Relaxed structures from a DFT study of a Si dangling bond (backed by three Si, a model of the Pb1 centre) near the interface of SiO2 on Si(001) (model 2)

They can include metastable forms and reference structures, such as a clean host or a free molecule. Learned potentials proposed many of the starting structures, and made any amorphous part.

A reaction's end (H6O84Si167), relaxed in r2SCAN:
257
Lattice="12.1738 0 0 0 12.1738 0 0.0833 -0.0539 29.9199" pbc="T T T"
Si 8.873 6.869 0.108
H 10.285 7.42 0.387
Si 7.041 10.753 0.559
Si 4.134 5.274 0.669
O 7.795 7.913 0.667
Si 0.946 0.414 0.831
O 8.593 5.528 0.916
Si 11.918 7.997 1.018
Si 10.084 3.015 1.104
O 3.95 6.83 1.074
H 3.545 1.237 1.154
Si 4.932 1.763 1.227
Si 0.036 4.13 1.242
O 2.072 11.443 1.163
Si 10.938 11.632 1.292
O 3.009 9.113 1.907
Si 7.332 8.853 1.968
Si 6.173 0.065 2.227
Si 1.15 2.355 2.299
Si 8.758 4.584 2.263
Si 4.765 3.771 2.365
Si 3.578 7.665 2.43
Si 9.95 1.155 2.491
Si 12.075 6.133 2.471
Si 11.082 9.635 2.484
Si 2.543 10.584 2.473
Si 5.613 8.02 3.537
Si 7.959 0.67 3.644
Si 6.757 4.28 3.55
Si 9.092 9.174 3.607
Si 4.382 11.511 3.631
Si 2.981 3.02 3.679
Si 1.834 6.68 3.72
Si 10.302 5.491 3.822
Si 11.671 1.832 3.884
Si 0.681 10.263 3.867
Si 6.155 6.136 4.913
Si 3.702 1.182 4.983
Si 7.333 2.484 5.003
Si 4.965 9.733 5.039
Si 8.528 10.988 5.004
Si 2.425 4.845 5.066
Si 9.664 7.36 5.062
Si 10.992 3.677 5.157
Si 1.257 8.443 5.176
Si 0.077 12.139 5.154
Si 4.318 5.488 6.326
Si 1.924 0.586 6.436
Si 5.511 1.84 6.362
Si 9.138 3.046 6.432
Si 7.881 6.713 6.419
Si 11.532 7.899 6.44
Si 3.129 9.106 6.422
Si 6.742 10.37 6.411
Si 10.358 11.548 6.408
Si 0.639 4.283 6.49
Si 6.123 0.02 7.746
Si 4.907 3.667 7.732
Si 9.758 1.201 7.767
Si 1.272 2.416 7.785
Si 8.523 4.881 7.776
Si 12.167 6.099 7.826
Si 3.704 7.281 7.76
Si 7.302 8.54 7.779
Si 10.962 9.738 7.787
Si 2.506 10.934 7.786
Si 7.943 0.594 9.121
Si 11.604 1.785 9.125
Si 3.09 3.05 9.129
Si 6.712 4.257 9.139
Si 1.855 6.722 9.132
Si 5.488 7.926 9.145
Si 9.133 9.127 9.133
Si 0.642 10.343 9.123
Si 4.318 11.58 9.13
Si 10.342 5.469 9.163
Si 3.688 1.211 10.501
Si 7.309 2.396 10.478
Si 10.963 3.604 10.472
Si 2.461 4.883 10.47
Si 6.119 6.107 10.488
Si 9.745 7.323 10.499
Si 1.244 8.543 10.515
Si 4.89 9.764 10.502
Si 8.546 10.952 10.498
Si 0.039 12.141 10.519
Si 9.137 2.966 11.825
Si 0.619 4.254 11.797
Si 4.292 5.49 11.828
Si 1.878 0.571 11.882
Si 5.504 1.798 11.877
Si 7.93 6.736 11.863
Si 11.562 7.944 11.861
Si 3.062 9.192 11.875
Si 6.716 10.373 11.852
Si 10.381 11.508 11.879
Si 1.264 2.444 13.148
Si 8.515 4.829 13.102
Si 12.137 6.074 13.137
Si 9.727 1.138 13.22
Si 4.919 3.662 13.185
Si 3.702 7.341 13.151
Si 7.368 8.604 13.231
Si 10.993 9.725 13.332
Si 6.051 12.13 13.271
Si 2.444 10.948 13.357
Si 1.813 6.741 14.386
Si 11.614 1.796 14.459
Si 3.097 3.039 14.507
Si 6.755 4.269 14.538
Si 10.285 5.431 14.473
Si 5.532 7.961 14.52
Si 7.885 0.519 14.607
Si 9.15 9.168 14.718
Si 0.611 10.347 14.773
Si 4.282 11.502 14.755
Si 2.553 4.982 15.694
Si 10.98 3.602 15.781
Si 6.364 6.203 15.825
Si 7.409 2.443 15.861
Si 9.414 7.113 15.882
Si 12.159 0.142 16.024
Si 3.679 1.28 15.966
Si 1.166 8.349 15.981
Si 4.869 9.57 16.122
Si 8.498 10.986 16.171
O 7.879 6.654 16.446
Si 0.62 4.481 16.951
Si 4.229 6.032 17.036
Si 11.496 7.284 17.142
Si 5.574 1.982 17.205
Si 9.361 2.605 17.191
Si 10.112 0.278 17.261
Si 1.806 0.899 17.346
Si 3.218 8.225 17.293
O 12.138 5.85 17.609
Si 6.752 9.956 17.555
O 5.314 3.328 18.083
H 2.173 11.945 18.241
O 6.033 0.846 18.265
Si 1.458 2.984 18.503
O 11.34 8.074 18.547
O 9.141 3.378 18.648
Si 4.26 4.392 18.698
O 3.007 8.541 18.897
O 2.884 3.592 19.038
Si 6.022 11.604 19.032
O 9.898 10.16 19.17
O 8.832 7.839 19.431
Si 7.277 8.381 19.357
Si 10.491 11.648 19.416
O 6.25 7.11 19.499
Si 10.238 8.642 19.559
O 4.529 11.379 19.634
O 0.459 2.888 19.778
O 12.061 11.659 19.876
O 4.862 4.925 20.1
Si 8.898 3.205 20.244
O 7.064 11.685 20.278
O 7.895 1.967 20.492
Si 2.936 8.335 20.503
H 7.053 9.19 20.577
O 9.649 0.057 20.677
Si 5.365 6.356 20.65
O 2.323 0.022 20.826
O 1.435 7.922 20.936
Si 8.119 0.463 21.037
O 10.306 2.891 20.971
O 8.22 4.487 20.972
O 4.059 7.261 20.992
O 10.963 8.674 20.993
Si 3.656 11.273 20.987
Si 11.892 2.736 21.196
O 3.248 9.736 21.228
Si 0.746 12.088 21.196
Si 12.191 7.904 21.718
O 0.153 1.296 21.784
O 11.713 6.363 21.763
O 6.287 5.984 21.937
O 4.56 11.722 22.241
O 0.151 3.846 22.27
Si 7.299 4.759 22.293
O 0.643 10.963 22.325
H 7.931 0.36 22.486
O 6.548 3.38 22.726
Si 11.986 5.276 22.913
O 0.114 8.602 23.188
O 8.186 5.181 23.586
Si 12.207 10.176 23.58
O 1.083 5.803 23.733
Si 4.578 0.006 23.785
O 4.922 1.577 23.779
O 10.688 10.699 23.803
O 10.756 5.268 23.939
Si 6.082 2.638 24.094
O 3.12 11.882 24.421
Si 9.396 4.732 24.567
O 9.54 3.12 24.673
O 5.702 11.424 24.652
O 8.177 10.573 24.774
O 7.297 1.86 24.85
O 5.445 6.372 24.907
O 6.22 8.887 24.929
O 0.941 10.464 24.898
O 3.144 5.13 24.98
Si 9.692 11.05 25.03
O 5.471 3.764 25.067
O 9.613 0.493 25.216
Si 1.58 5.407 25.202
Si 8.817 1.889 25.429
Si 6.69 10.373 25.354
Si 4.651 5.078 25.469
Si 2.362 10.965 25.508
O 0.858 4.013 25.665
Si 5.951 7.59 25.833
O 3.291 9.706 25.922
O 9.184 5.386 26.037
O 1.283 6.656 26.193
O 10.274 10.162 26.246
O 2.859 2.471 26.419
O 7.32 7.179 26.586
O 0.403 1.561 26.846
Si 1.339 2.909 26.76
O 2.123 11.773 26.884
O 8.812 2.226 27.008
O 4.831 7.896 26.957
O 6.652 10.502 26.989
H 3.564 2.522 27.073
O 4.631 5.141 27.089
Si 8.178 5.949 27.163
Si 3.707 8.988 27.323
O 11.986 8.492 27.511
O 7.206 4.742 27.64
Si 1.067 7.432 27.605
Si 11.103 9.867 27.591
Si 0.872 0.231 27.683
O 11.982 11.205 27.859
O 2.401 8.291 27.969
O 5.332 2.882 28.065
Si 5.681 4.473 28.101
O 1.235 3.641 28.182
O 5.5 0.271 28.271
O 8.985 6.533 28.448
O 4.409 10.037 28.354
Si 5.829 10.844 28.373
O 9.283 0.172 28.539
Si 8.876 1.74 28.535
O 0.875 6.233 28.694
O 9.981 9.789 28.784
Si 5.838 1.666 29.03
O 1.27 0.733 29.174
O 7.431 1.865 29.242
Si 1.317 4.776 29.307
O 9.858 2.677 29.415
O 5.483 5.119 29.563
Si 9.404 11.104 29.618
O 2.877 4.784 29.795

A reaction's end (H6O84Si167), relaxed in r2SCAN:
257
Lattice="12.1738 0 0 0 12.1738 0 0.0833 -0.0539 29.9199" pbc="T T T"
H 12.124 8.181 0.056
Si 9.069 6.951 0.207
Si 7.026 10.748 0.539
Si 4.106 5.248 0.667
O 7.851 7.935 0.66
Si 0.933 0.408 0.816
O 8.604 5.576 0.926
H 3.526 1.231 1.118
Si 10.06 3.009 1.089
O 3.861 6.799 1.057
Si 11.164 7.756 1.09
O 2.043 11.422 1.142
Si 4.911 1.76 1.22
Si 0.023 4.097 1.218
Si 10.908 11.644 1.257
Si 7.315 8.842 1.938
O 2.984 9.099 1.885
Si 6.145 0.053 2.212
Si 8.733 4.591 2.229
Si 1.132 2.334 2.297
Si 4.735 3.759 2.37
Si 3.538 7.649 2.414
Si 9.919 1.15 2.48
Si 12.053 6.068 2.462
Si 10.992 9.655 2.464
Si 2.511 10.564 2.454
Si 6.738 4.272 3.533
Si 5.586 7.999 3.505
Si 7.928 0.66 3.635
Si 9.03 9.187 3.619
Si 4.351 11.495 3.615
Si 2.955 3.004 3.68
Si 1.794 6.675 3.704
Si 10.272 5.457 3.82
Si 0.634 10.222 3.828
Si 11.645 1.811 3.874
Si 6.128 6.125 4.896
Si 3.676 1.162 4.976
Si 7.307 2.477 4.99
Si 9.637 7.348 5.044
Si 4.937 9.712 5.016
Si 8.49 10.992 5.017
Si 2.39 4.837 5.051
Si 0.047 12.105 5.129
Si 10.97 3.654 5.157
Si 1.22 8.429 5.168
Si 4.289 5.477 6.309
Si 1.893 0.561 6.419
Si 5.486 1.827 6.351
Si 9.11 3.032 6.426
Si 7.855 6.701 6.404
Si 11.499 7.885 6.433
Si 3.101 9.091 6.404
Si 6.703 10.357 6.405
Si 10.333 11.537 6.404
Si 0.615 4.268 6.486
Si 6.095 0.009 7.74
Si 4.881 3.657 7.717
Si 3.678 7.269 7.746
Si 9.737 1.191 7.763
Si 1.249 2.396 7.772
Si 8.499 4.871 7.765
Si 12.141 6.086 7.818
Si 7.278 8.528 7.769
Si 10.936 9.726 7.781
Si 2.482 10.917 7.775
Si 7.92 0.581 9.113
Si 11.583 1.775 9.119
Si 3.066 3.035 9.117
Si 6.687 4.246 9.127
Si 1.831 6.711 9.122
Si 5.463 7.914 9.133
Si 9.107 9.116 9.126
Si 0.62 10.329 9.115
Si 4.291 11.569 9.123
Si 10.318 5.458 9.156
Si 3.667 1.201 10.494
Si 7.288 2.387 10.468
Si 10.943 3.596 10.466
Si 2.441 4.871 10.459
Si 6.098 6.096 10.478
Si 9.725 7.313 10.492
Si 1.224 8.532 10.508
Si 4.87 9.754 10.493
Si 8.525 10.942 10.493
Si 12.194 12.13 10.512
Si 9.117 2.957 11.816
Si 0.6 4.246 11.791
Si 4.272 5.479 11.818
Si 6.696 10.364 11.846
Si 1.858 0.562 11.877
Si 5.484 1.788 11.87
Si 7.91 6.726 11.854
Si 11.544 7.935 11.856
Si 3.043 9.183 11.868
Si 10.362 11.499 11.873
Si 1.248 2.437 13.142
Si 8.5 4.821 13.095
Si 12.122 6.066 13.132
Si 3.686 7.332 13.143
Si 9.711 1.131 13.213
Si 4.902 3.654 13.178
Si 7.35 8.596 13.223
Si 10.979 9.717 13.325
Si 6.034 12.123 13.266
Si 2.429 10.941 13.352
Si 1.8 6.734 14.382
Si 11.598 1.79 14.454
Si 3.081 3.034 14.502
Si 6.74 4.263 14.53
Si 10.271 5.423 14.468
Si 5.516 7.954 14.514
Si 7.87 0.513 14.602
Si 9.135 9.16 14.708
Si 0.598 10.342 14.769
Si 4.267 11.497 14.753
Si 2.541 4.976 15.694
Si 10.969 3.596 15.78
Si 6.351 6.197 15.818
Si 7.398 2.44 15.855
Si 9.401 7.108 15.876
Si 12.147 0.139 16.021
Si 3.665 1.278 15.964
Si 1.157 8.344 15.976
Si 4.858 9.564 16.118
Si 8.487 10.979 16.162
O 7.866 6.648 16.439
Si 0.608 4.478 16.953
Si 4.22 6.026 17.034
Si 11.485 7.283 17.135
Si 5.564 1.982 17.2
Si 9.349 2.6 17.189
Si 10.1 0.271 17.255
Si 1.793 0.902 17.346
Si 3.209 8.218 17.293
Si 6.747 9.95 17.547
O 12.123 5.848 17.605
O 5.309 3.324 18.086
H 2.161 11.944 18.235
O 6.029 0.841 18.252
Si 1.453 2.989 18.512
O 11.335 8.082 18.535
O 9.133 3.372 18.648
Si 4.261 4.393 18.703
O 2.999 8.528 18.899
O 2.883 3.597 19.04
Si 6.021 11.601 19.021
O 9.892 10.159 19.185
O 8.833 7.836 19.427
Si 7.279 8.382 19.353
Si 10.481 11.65 19.413
O 6.252 7.111 19.495
Si 10.239 8.639 19.559
O 4.526 11.371 19.619
O 0.465 2.907 19.795
O 12.053 11.668 19.867
O 4.868 4.928 20.103
Si 8.898 3.208 20.247
O 7.059 11.692 20.268
O 7.884 1.98 20.502
Si 2.938 8.33 20.507
H 7.056 9.194 20.571
O 9.641 0.07 20.67
Si 5.376 6.358 20.654
O 2.323 0.027 20.802
O 1.44 7.912 20.948
Si 8.11 0.47 21.034
O 10.305 2.882 20.968
O 8.24 4.502 20.974
O 4.07 7.265 20.997
O 10.968 8.656 20.991
Si 3.653 11.274 20.972
Si 11.889 2.737 21.208
O 3.245 9.738 21.221
Si 0.748 12.091 21.181
Si 12.195 7.899 21.73
O 0.156 1.293 21.783
O 11.719 6.359 21.799
O 6.309 5.998 21.938
O 4.554 11.734 22.223
O 0.131 3.837 22.298
Si 7.341 4.791 22.306
O 0.661 10.956 22.302
H 7.921 0.357 22.482
O 6.588 3.417 22.753
Si 12.016 5.275 22.948
O 0.114 8.612 23.193
O 8.252 5.228 23.579
Si 12.224 10.191 23.569
O 1.159 5.781 23.714
Si 4.595 0.015 23.768
O 4.961 1.581 23.758
O 10.714 10.74 23.789
O 10.821 5.294 24.018
Si 6.115 2.643 24.097
O 3.138 11.914 24.419
Si 9.428 4.788 24.611
O 5.708 11.4 24.619
O 9.547 3.173 24.722
O 7.331 1.845 24.828
O 8.205 10.643 24.765
O 0.965 10.481 24.881
O 3.243 5.214 25.015
O 5.614 6.354 24.96
O 6.322 8.881 24.951
Si 9.726 11.093 25.022
O 5.5 3.744 25.095
O 9.67 0.536 25.228
Si 1.658 5.4 25.187
Si 6.726 10.395 25.344
Si 8.836 1.912 25.438
Si 4.749 5.098 25.504
Si 2.388 10.974 25.491
O 0.98 3.974 25.605
Si 6.052 7.604 25.884
O 3.32 9.708 25.877
O 9.204 5.456 26.072
O 1.285 6.618 26.194
O 10.302 10.176 26.222
O 2.919 2.452 26.557
O 7.386 7.252 26.725
O 0.456 1.554 26.814
Si 1.383 2.908 26.765
O 4.861 7.909 26.934
O 2.152 11.75 26.887
O 8.772 2.231 27.019
O 6.671 10.543 26.975
O 4.73 5.163 27.121
H 3.629 2.651 27.177
Si 8.282 6.026 27.274
Si 3.733 8.999 27.284
O 12.018 8.5 27.491
Si 1.094 7.431 27.584
Si 11.127 9.872 27.568
Si 0.903 0.229 27.67
O 7.307 4.816 27.762
O 12.003 11.209 27.848
O 2.426 8.299 27.926
O 5.433 2.92 28.081
O 1.144 3.692 28.143
Si 5.773 4.512 28.155
O 5.505 0.297 28.264
O 4.417 10.058 28.316
Si 5.833 10.87 28.354
O 9.282 0.15 28.492
Si 8.877 1.719 28.533
O 9.158 6.591 28.519
O 0.922 6.279 28.73
O 10.004 9.784 28.759
Si 5.864 1.676 29.043
O 1.271 0.742 29.166
O 7.459 1.821 29.297
Si 1.312 4.787 29.296
O 9.88 2.645 29.398
O 5.494 5.127 29.615
Si 9.391 11.092 29.581
O 2.884 4.719 29.749

A reaction's end (H6O84Si167), relaxed in r2SCAN:
257
Lattice="12.1738 0 0 0 12.1738 0 0.0833 -0.0539 29.9199" pbc="T T T"
Si 8.984 6.879 0.142
Si 7.036 10.746 0.537
O 7.801 7.898 0.619
Si 4.126 5.25 0.656
Si 0.972 0.415 0.81
O 8.527 5.491 0.85
O 3.908 6.803 1.049
H 3.547 1.224 1.12
Si 10.075 3 1.088
O 2.062 11.407 1.124
Si 4.933 1.756 1.208
Si 0.051 4.049 1.222
Si 10.934 11.683 1.21
Si 10.87 7.587 1.341
Si 7.343 8.83 1.916
O 3.022 9.098 1.874
Si 6.17 0.055 2.207
Si 8.739 4.582 2.207
Si 1.17 2.309 2.309
H 9.74 7.335 2.34
Si 4.76 3.756 2.357
Si 3.581 7.652 2.406
Si 11.049 9.698 2.393
Si 2.546 10.563 2.441
Si 9.943 1.147 2.485
Si 12.11 5.978 2.5
Si 6.759 4.266 3.53
Si 5.623 8.003 3.503
Si 7.95 0.657 3.634
Si 9.089 9.195 3.585
Si 4.379 11.497 3.607
Si 2.988 3.001 3.679
Si 1.84 6.67 3.698
Si 10.292 5.427 3.829
Si 0.67 10.214 3.805
Si 11.67 1.799 3.878
Si 6.157 6.124 4.889
Si 3.7 1.157 4.973
Si 7.326 2.472 4.988
Si 9.683 7.352 5.034
Si 4.96 9.713 5.009
Si 8.509 10.982 5.003
Si 2.417 4.831 5.051
Si 0.066 12.087 5.12
Si 10.976 3.627 5.171
Si 1.239 8.421 5.156
Si 5.508 1.821 6.349
Si 4.318 5.474 6.305
Si 1.911 0.553 6.409
Si 9.122 3.012 6.438
Si 7.892 6.703 6.389
Si 11.527 7.878 6.436
Si 3.121 9.089 6.391
Si 6.726 10.354 6.399
Si 10.35 11.527 6.395
Si 0.633 4.261 6.479
Si 6.117 0.002 7.737
Si 4.904 3.653 7.713
Si 3.7 7.268 7.737
Si 9.756 1.174 7.765
Si 1.27 2.39 7.764
Si 8.523 4.869 7.757
Si 12.167 6.079 7.815
Si 7.302 8.523 7.759
Si 10.959 9.722 7.777
Si 2.503 10.912 7.768
Si 7.939 0.571 9.114
Si 11.604 1.77 9.113
Si 3.087 3.03 9.109
Si 6.71 4.246 9.12
Si 10.34 5.454 9.149
Si 1.856 6.707 9.117
Si 5.486 7.912 9.124
Si 9.129 9.113 9.119
Si 0.641 10.328 9.11
Si 4.311 11.565 9.116
Si 3.687 1.197 10.488
Si 7.31 2.384 10.461
Si 10.964 3.592 10.459
Si 2.463 4.867 10.452
Si 6.117 6.094 10.471
Si 9.745 7.31 10.484
Si 1.244 8.529 10.5
Si 4.891 9.75 10.486
Si 8.545 10.935 10.491
Si 0.041 12.128 10.507
Si 9.137 2.955 11.81
Si 0.62 4.244 11.783
Si 4.293 5.477 11.812
Si 7.929 6.725 11.846
Si 11.562 7.934 11.848
Si 6.714 10.361 11.841
Si 1.878 0.561 11.87
Si 5.505 1.787 11.861
Si 3.063 9.181 11.86
Si 10.382 11.498 11.867
Si 1.267 2.436 13.136
Si 8.518 4.82 13.087
Si 12.139 6.064 13.123
Si 3.705 7.33 13.136
Si 9.73 1.13 13.207
Si 4.922 3.652 13.171
Si 7.37 8.593 13.217
Si 10.996 9.715 13.318
Si 2.448 10.939 13.343
Si 6.054 12.123 13.259
Si 11.616 1.791 14.447
Si 1.816 6.734 14.371
Si 3.1 3.032 14.496
Si 6.759 4.264 14.523
Si 10.287 5.424 14.46
Si 5.535 7.954 14.506
Si 7.889 0.515 14.596
Si 9.153 9.161 14.703
Si 4.284 11.498 14.743
Si 0.615 10.342 14.76
Si 2.557 4.977 15.682
Si 7.417 2.443 15.848
Si 10.984 3.597 15.773
Si 6.367 6.197 15.811
Si 9.417 7.107 15.869
Si 12.165 0.139 16.012
Si 3.683 1.277 15.959
Si 1.17 8.344 15.966
Si 4.875 9.567 16.106
Si 8.504 10.982 16.156
O 7.883 6.648 16.433
Si 0.625 4.479 16.941
Si 4.233 6.03 17.022
Si 11.5 7.282 17.128
Si 10.118 0.275 17.246
Si 5.583 1.985 17.192
Si 9.367 2.601 17.187
Si 1.809 0.901 17.339
Si 3.223 8.223 17.276
Si 6.758 9.958 17.539
O 12.142 5.849 17.597
O 5.322 3.329 18.074
O 6.059 0.853 18.25
H 2.176 11.945 18.232
Si 1.464 2.99 18.499
O 11.344 8.076 18.532
O 9.155 3.365 18.651
Si 4.269 4.395 18.688
O 3.012 8.545 18.879
O 2.894 3.595 19.028
Si 6.041 11.612 19.017
O 9.917 10.17 19.164
Si 7.282 8.39 19.342
O 8.838 7.851 19.418
Si 10.507 11.659 19.404
O 6.256 7.118 19.478
Si 10.247 8.648 19.546
O 4.546 11.395 19.616
O 0.47 2.914 19.778
O 12.078 11.684 19.861
O 4.871 4.934 20.088
Si 8.915 3.214 20.251
O 7.086 11.694 20.26
O 7.913 1.979 20.515
Si 2.946 8.347 20.486
Si 5.373 6.367 20.634
H 7.053 9.197 20.564
O 9.669 0.072 20.665
O 2.343 0.044 20.808
O 1.444 7.939 20.924
Si 8.137 0.465 21.033
O 10.325 2.921 20.984
O 8.23 4.503 20.963
O 4.068 7.273 20.976
O 10.97 8.673 20.981
Si 3.671 11.287 20.968
Si 11.913 2.762 21.203
O 3.258 9.751 21.203
Si 0.765 12.111 21.18
Si 12.203 7.918 21.71
O 0.174 1.316 21.778
O 11.739 6.375 21.767
O 6.298 6.005 21.922
O 4.577 11.725 22.224
O 0.185 3.868 22.28
Si 7.316 4.787 22.286
O 0.666 10.98 22.302
H 7.947 0.34 22.481
O 6.559 3.414 22.73
Si 12.013 5.298 22.927
O 0.121 8.626 23.175
O 8.208 5.219 23.572
Si 12.223 10.202 23.559
Si 4.602 0.014 23.766
O 4.944 1.584 23.752
O 1.096 5.849 23.76
O 10.709 10.741 23.779
O 10.777 5.288 23.944
Si 6.086 2.659 24.086
O 3.144 11.902 24.408
Si 9.407 4.766 24.566
O 5.727 11.424 24.627
O 9.542 3.152 24.664
O 7.303 1.882 24.841
O 8.212 10.596 24.774
O 5.521 6.374 24.919
O 6.274 8.891 24.922
O 0.958 10.486 24.876
O 3.168 5.223 25.03
Si 9.724 11.085 25.017
O 5.442 3.765 25.059
O 9.63 0.527 25.208
Si 1.589 5.422 25.223
Si 6.721 10.386 25.34
Si 8.823 1.918 25.417
Si 4.684 5.11 25.484
Si 2.377 10.987 25.488
O 0.906 3.983 25.588
Si 6.006 7.605 25.843
O 3.303 9.725 25.9
O 9.199 5.421 26.034
O 10.339 10.196 26.219
O 1.229 6.596 26.289
O 2.866 2.499 26.564
O 7.359 7.216 26.634
Si 1.331 2.956 26.776
O 0.412 1.6 26.863
O 4.854 7.92 26.934
O 2.127 11.795 26.862
O 8.808 2.259 26.995
O 6.672 10.519 26.972
O 4.688 5.171 27.102
H 3.58 2.671 27.189
Si 8.238 5.99 27.201
Si 3.731 9.01 27.298
O 12.018 8.536 27.583
Si 11.124 9.907 27.591
Si 0.898 0.265 27.68
O 7.261 4.781 27.679
Si 1.08 7.456 27.66
O 12 11.245 27.881
O 2.431 8.31 27.95
O 5.375 2.91 28.055
O 1.113 3.813 28.114
Si 5.736 4.499 28.115
O 5.53 0.294 28.248
O 4.422 10.067 28.327
Si 5.846 10.866 28.353
O 9.242 0.171 28.478
Si 8.875 1.75 28.512
O 9.088 6.559 28.457
O 9.975 9.816 28.75
O 0.902 6.368 28.869
Si 5.858 1.685 29.018
O 1.319 0.769 29.166
O 7.448 1.89 29.252
Si 1.305 4.835 29.331
O 9.892 2.642 29.396
O 5.496 5.114 29.582
Si 9.376 11.122 29.574
O 2.883 4.742 29.756
